Relaxed structures from a DFT study of the aqueous cleavage of the Si-N bond of Si(NH2)2(OH)-NH2 (a cluster model of silicon nitride) by water; 3 further explicit waters

They can include metastable forms and fragments. Learned potentials proposed many of the starting structures.

The reactants' complex (15 H, 3 N, 5 O and 1 Si atoms, singlet), relaxed in B3LYP-D4 in a continuum of water:
24
pbc="F F F"
N 0.865 -0.002 -2.008
Si 0.673 0.176 -0.296
N 0.05 1.743 -0.064
O -0.27 -1.128 0.085
N 2.048 0.092 0.758
O -0.81 -1.468 2.713
O -2.711 -1.202 -1.346
O -1.6 0.529 -3.283
O 1.153 0.301 3.418
H 1.083 -0.942 -2.343
H -0.704 0.355 -2.882
H -0.677 2.115 -0.67
H -2.45 -0.616 -2.09
H 0.841 1.205 3.574
H 2.759 0.815 0.632
H 2.517 -0.813 0.821
H 1.505 0.655 -2.454
H -1.691 -1.133 2.938
H -1.895 -1.241 -0.802
H 0.019 2.169 0.859
H -1.548 0.167 -4.18
H -0.489 -1.275 1.044
H 1.506 0.304 2.484
H -0.176 -0.806 3.089

The products' complex (15 H, 3 N, 5 O and 1 Si atoms, singlet), relaxed in B3LYP-D4 in a continuum of water:
24
pbc="F F F"
N 1.014 0.423 1.527
Si 0.758 0.217 -0.447
N 0.687 -0.094 -2.43
O 0.35 -1.383 -0.282
N -0.167 -2.549 2.149
O -1.798 2.036 -2.556
O -0.342 1.379 -0.499
O -2.202 1.423 1.34
O 2.402 0.571 -0.55
H 1.684 -0.233 1.94
H 1.358 1.365 1.733
H 1.314 -0.835 -2.758
H -0.26 -0.374 -2.699
H 0.183 -1.773 0.629
H -0.904 -2.071 2.674
H -1.232 1.779 -1.755
H 0.132 0.321 2.036
H 0.903 0.747 -2.975
H 2.804 0.6 -1.429
H -2.563 2.496 -2.183
H 0.64 -2.612 2.775
H -1.485 1.397 0.626
H -0.493 -3.508 2.002
H -2.784 0.678 1.132

An intermediate (15 H, 3 N, 5 O and 1 Si atoms, singlet), relaxed in B3LYP-D4 in a continuum of water:
24
pbc="F F F"
N -0.881 -0.951 1.826
Si -0.929 0.161 0.507
N -1.159 1.864 0.65
O -0.753 -0.463 -1.021
N -2.873 -0.112 0.309
O 0.943 0.447 0.75
O 2.385 -1.664 0.166
O 1.652 -0.71 -2.084
O 1.986 1.695 -1.302
H -0.105 -0.951 2.481
H -1.726 -1.303 2.267
H -0.435 2.464 1.036
H -2.077 2.287 0.749
H 0.158 -0.564 -1.441
H -3.418 0.177 1.127
H -3.095 -1.097 0.136
H -3.243 0.407 -0.493
H 1.489 -0.402 0.677
H 1.936 -2.504 0.342
H 2.156 -1.421 -0.805
H 1.763 -1.079 -2.97
H 1.945 0.772 -1.753
H 2.927 1.9 -1.199
H 1.354 1.049 0.048

An intermediate (15 H, 3 N, 5 O and 1 Si atoms, singlet), relaxed in B3LYP-D4 in a continuum of water:
24
pbc="F F F"
N 0.238 -1.956 1.914
Si 0.089 -0.707 0.736
N 1.099 0.726 0.651
O -1.332 -0.676 -0.206
N -1.081 0.303 2.062
O -2.212 1.847 -1.055
O 1.061 -1.507 -0.486
O 0.503 2.14 -1.714
O 1.007 -0.351 -2.961
H 0.92 -2.701 1.806
H -0.114 -1.903 2.865
H -1.423 1.183 1.663
H 1.09 1.378 1.434
H -1.213 -1.096 -1.07
H -1.913 -0.238 2.316
H -0.602 0.538 2.936
H -2.047 0.944 -0.705
H -1.316 2.098 -1.376
H 0.849 -2.441 -0.621
H 1.075 -0.796 -2.076
H 2.069 0.545 0.396
H 0.7 1.727 -0.829
H 0.667 1.387 -2.322
H 1.886 -0.443 -3.359

A reactant or product on its own (6 H, 2 N, 2 O and 1 Si atoms, singlet), relaxed in B3LYP-D4 in a continuum of water:
11
pbc="F F F"
N -1.105 -0.636 -1.033
Si 0.102 0.155 -0.137
N -0.211 -0.137 1.51
O 1.692 -0.255 -0.388
O 0.032 1.71 -0.703
H -1.386 -1.586 -0.805
H -1.252 -0.43 -2.019
H -1.145 -0.02 1.897
H 0.505 0.013 2.217
H 1.991 -1.107 -0.038
H 0.778 2.294 -0.502
